Relaxed structures from a DFT study of SiHBr adsorbed on Si-terminated ZrSi2(021) (axes c < a < b)

They can include metastable forms and reference structures, such as a clean host or a free molecule. Learned potentials proposed many of the starting structures, and made any amorphous part.

A slab (BrHSi37Zr18), relaxed in rev-vdW-DF2 with the first 30 atoms held:
57
Lattice="9.9472 0 0 -3.7619 9.2084 0 0 0 25" pbc="T T F"
Si 2.498 0.55 6
Si 4.559 3.619 6
Si 6.621 6.689 6
Si 7.399 1.712 6.352
Si -0.487 4.781 6.352
Si 1.575 7.851 6.352
Zr 9.669 0.187 7.045
Zr 1.783 3.256 7.045
Zr 3.845 6.326 7.045
Zr 4.782 1.242 7.301
Zr 6.844 4.311 7.301
Zr -1.041 7.381 7.301
Si -0.833 2.787 7.994
Si 1.229 5.856 7.994
Si 3.291 8.926 7.994
Si 2.007 0.879 8.345
Si 4.068 3.949 8.345
Si 6.13 7.018 8.345
Si 5.917 2.707 9.291
Si -1.969 5.777 9.291
Si 0.093 8.846 9.291
Si 8.756 0.8 9.642
Si 0.871 3.869 9.642
Si 2.932 6.939 9.642
Zr 3.141 2.345 10.335
Zr 5.202 5.414 10.335
Zr -2.683 8.484 10.335
Zr 6.14 0.33 10.591
Zr 8.202 3.4 10.591
Zr 0.316 6.469 10.591
Si 0.519 1.876 11.302
Si 2.578 4.97 11.261
Si 4.637 8.024 11.266
Si 5.391 3.072 11.664
Si -2.499 6.129 11.665
Si -0.422 9.186 11.663
Si 7.211 1.841 12.585
Si -0.669 4.903 12.584
Si 1.397 7.97 12.625
Si 2.29 2.976 12.975
Si 4.309 6.014 12.969
Si -3.568 9.05 13.006
Zr 4.553 1.395 13.638
Zr 6.605 4.474 13.65
Zr -1.278 7.502 13.656
Zr 3.752 8.644 13.832
Zr -0.436 2.517 13.863
Zr 1.668 5.552 13.858
Si 1.784 1.131 14.449
Si 3.892 4.107 14.523
Si 5.899 7.107 14.528
Si 7.015 1.96 14.929
Si -0.854 5.033 14.923
Si 1.34 8.086 15.006
H -1.481 7.885 15.714
Si -0.567 9.19 15.877
Br 3.14 0.159 18.113

A slab (BrHSi37Zr18), relaxed in rev-vdW-DF2 with the first 30 atoms held:
57
Lattice="9.9472 0 0 -3.7619 9.2084 0 0 0 25" pbc="T T F"
Si 2.498 0.55 6
Si 4.559 3.619 6
Si 6.621 6.689 6
Si 7.399 1.712 6.352
Si -0.487 4.781 6.352
Si 1.575 7.851 6.352
Zr 9.669 0.187 7.045
Zr 1.783 3.256 7.045
Zr 3.845 6.326 7.045
Zr 4.782 1.242 7.301
Zr 6.844 4.311 7.301
Zr -1.041 7.381 7.301
Si -0.833 2.787 7.994
Si 1.229 5.856 7.994
Si 3.291 8.926 7.994
Si 2.007 0.879 8.345
Si 4.068 3.949 8.345
Si 6.13 7.018 8.345
Si 5.917 2.707 9.291
Si -1.969 5.777 9.291
Si 0.093 8.846 9.291
Si 8.756 0.8 9.642
Si 0.871 3.869 9.642
Si 2.932 6.939 9.642
Zr 3.141 2.345 10.335
Zr 5.202 5.414 10.335
Zr -2.683 8.484 10.335
Zr 6.14 0.33 10.591
Zr 8.202 3.4 10.591
Zr 0.316 6.469 10.591
Si 0.51 1.883 11.28
Si 2.57 4.955 11.294
Si 4.635 8.025 11.28
Si -2.475 6.11 11.649
Si -0.407 9.189 11.649
Si 5.401 3.054 11.668
Si 7.233 1.823 12.572
Si -0.66 4.89 12.591
Si 1.409 7.97 12.591
Si -3.571 9.08 12.923
Si 2.262 2.983 13.013
Si 4.279 5.987 13.013
Zr -1.244 7.517 13.606
Zr 4.553 1.398 13.657
Zr 6.613 4.465 13.657
Zr -0.408 2.486 13.833
Zr 3.73 8.646 13.833
Zr 1.654 5.571 13.888
Si 1.82 0.919 14.479
Si 6.023 7.176 14.48
Si 3.873 4.08 14.567
Si 7.037 1.955 14.906
Si -0.873 5.022 14.933
Si 1.206 8.117 14.933
Si -3.033 8.72 16.099
H 9.708 0.162 17.038
Br -1.55 7.728 17.529

A slab (BrHSi37Zr18), relaxed in rev-vdW-DF2 with the first 30 atoms held:
57
Lattice="9.9472 0 0 -3.7619 9.2084 0 0 0 25" pbc="T T F"
Si 2.498 0.55 6
Si 4.559 3.619 6
Si 6.621 6.689 6
Si 7.399 1.712 6.352
Si -0.487 4.781 6.352
Si 1.575 7.851 6.352
Zr 9.669 0.187 7.045
Zr 1.783 3.256 7.045
Zr 3.845 6.326 7.045
Zr 4.782 1.242 7.301
Zr 6.844 4.311 7.301
Zr -1.041 7.381 7.301
Si -0.833 2.787 7.994
Si 1.229 5.856 7.994
Si 3.291 8.926 7.994
Si 2.007 0.879 8.345
Si 4.068 3.949 8.345
Si 6.13 7.018 8.345
Si 5.917 2.707 9.291
Si -1.969 5.777 9.291
Si 0.093 8.846 9.291
Si 8.756 0.8 9.642
Si 0.871 3.869 9.642
Si 2.932 6.939 9.642
Zr 3.141 2.345 10.335
Zr 5.202 5.414 10.335
Zr -2.683 8.484 10.335
Zr 6.14 0.33 10.591
Zr 8.202 3.4 10.591
Zr 0.316 6.469 10.591
Si 0.499 1.878 11.263
Si 2.585 4.948 11.3
Si 4.635 8.016 11.277
Si -0.441 9.182 11.642
Si 5.403 3.079 11.674
Si -2.492 6.12 11.669
Si -0.65 4.899 12.573
Si 1.387 7.968 12.584
Si 7.197 1.852 12.652
Si -3.577 9.121 12.944
Si 2.238 2.904 12.977
Si 4.354 6.025 13.028
Zr 4.535 1.374 13.589
Zr -1.284 7.546 13.637
Zr 6.647 4.511 13.692
Zr 3.723 8.623 13.834
Zr -0.397 2.505 13.88
Zr 1.652 5.583 13.862
Si 1.8 0.995 14.52
Si 3.783 4.025 14.462
Si 5.986 7.264 14.506
Si -0.829 5.049 14.905
Si 1.198 8.119 14.926
Si 7.035 1.866 15.037
Si 5.09 2.848 16.025
Br 6.173 4.87 16.699
H 4.653 2.37 17.376

A slab (BrHSi37Zr18), relaxed in rev-vdW-DF2 with the first 30 atoms held:
57
Lattice="9.9472 0 0 -3.7619 9.2084 0 0 0 25" pbc="T T F"
Si 2.498 0.55 6
Si 4.559 3.619 6
Si 6.621 6.689 6
Si 7.399 1.712 6.352
Si -0.487 4.781 6.352
Si 1.575 7.851 6.352
Zr 9.669 0.187 7.045
Zr 1.783 3.256 7.045
Zr 3.845 6.326 7.045
Zr 4.782 1.242 7.301
Zr 6.844 4.311 7.301
Zr -1.041 7.381 7.301
Si -0.833 2.787 7.994
Si 1.229 5.856 7.994
Si 3.291 8.926 7.994
Si 2.007 0.879 8.345
Si 4.068 3.949 8.345
Si 6.13 7.018 8.345
Si 5.917 2.707 9.291
Si -1.969 5.777 9.291
Si 0.093 8.846 9.291
Si 8.756 0.8 9.642
Si 0.871 3.869 9.642
Si 2.932 6.939 9.642
Zr 3.141 2.345 10.335
Zr 5.202 5.414 10.335
Zr -2.683 8.484 10.335
Zr 6.14 0.33 10.591
Zr 8.202 3.4 10.591
Zr 0.316 6.469 10.591
Si 0.508 1.879 11.282
Si 2.567 4.949 11.277
Si 4.643 8.013 11.303
Si 5.387 3.049 11.653
Si -2.487 6.126 11.658
Si -0.416 9.199 11.654
Si 7.214 1.829 12.586
Si -0.684 4.908 12.644
Si 1.422 7.968 12.576
Si 2.246 2.938 12.984
Si 4.319 5.994 13.011
Si -3.543 9.105 12.986
Zr 4.547 1.4 13.641
Zr 6.607 4.462 13.62
Zr -1.242 7.573 13.592
Zr -0.399 2.484 13.856
Zr 1.665 5.566 13.89
Zr 3.721 8.646 13.868
Si 1.824 1.014 14.524
Si 3.848 4.054 14.526
Si 5.922 7.135 14.49
Si 7.029 1.973 14.93
Si 1.207 8.105 14.907
Si -0.868 4.997 15.024
Si 7.083 5.86 16.129
H -2.192 6.955 16.897
Br 6.121 4.617 17.788

A slab (BrHSi37Zr18), relaxed in rev-vdW-DF2 with the first 30 atoms held:
57
Lattice="9.9472 0 0 -3.7619 9.2084 0 0 0 25" pbc="T T F"
Si 2.498 0.55 6
Si 4.559 3.619 6
Si 6.621 6.689 6
Si 7.399 1.712 6.352
Si -0.487 4.781 6.352
Si 1.575 7.851 6.352
Zr 9.669 0.187 7.045
Zr 1.783 3.256 7.045
Zr 3.845 6.326 7.045
Zr 4.782 1.242 7.301
Zr 6.844 4.311 7.301
Zr -1.041 7.381 7.301
Si -0.833 2.787 7.994
Si 1.229 5.856 7.994
Si 3.291 8.926 7.994
Si 2.007 0.879 8.345
Si 4.068 3.949 8.345
Si 6.13 7.018 8.345
Si 5.917 2.707 9.291
Si -1.969 5.777 9.291
Si 0.093 8.846 9.291
Si 8.756 0.8 9.642
Si 0.871 3.869 9.642
Si 2.932 6.939 9.642
Zr 3.141 2.345 10.335
Zr 5.202 5.414 10.335
Zr -2.683 8.484 10.335
Zr 6.14 0.33 10.591
Zr 8.202 3.4 10.591
Zr 0.316 6.469 10.591
Si 0.505 1.882 11.298
Si 2.578 4.953 11.252
Si 4.636 8.02 11.267
Si 5.405 3.047 11.652
Si -2.479 6.109 11.665
Si -0.421 9.198 11.654
Si 7.24 1.826 12.592
Si 1.398 7.98 12.591
Si -0.639 4.879 12.652
Si 2.243 2.978 12.976
Si 4.333 6.021 12.999
Si -3.61 9.057 12.997
Zr 4.563 1.4 13.642
Zr 6.579 4.439 13.635
Zr -1.269 7.553 13.616
Zr 1.705 5.583 13.828
Zr -0.382 2.47 13.923
Zr 3.717 8.631 13.854
Si 1.898 0.949 14.325
Si 3.9 4.068 14.476
Si 5.923 7.15 14.55
Si 7.013 1.946 14.932
Si 1.211 8.086 14.941
Si -1.124 5.179 15.002
Si 0.824 4.749 16.226
Br 0.424 2.483 16.8
H 0.688 5.363 17.588
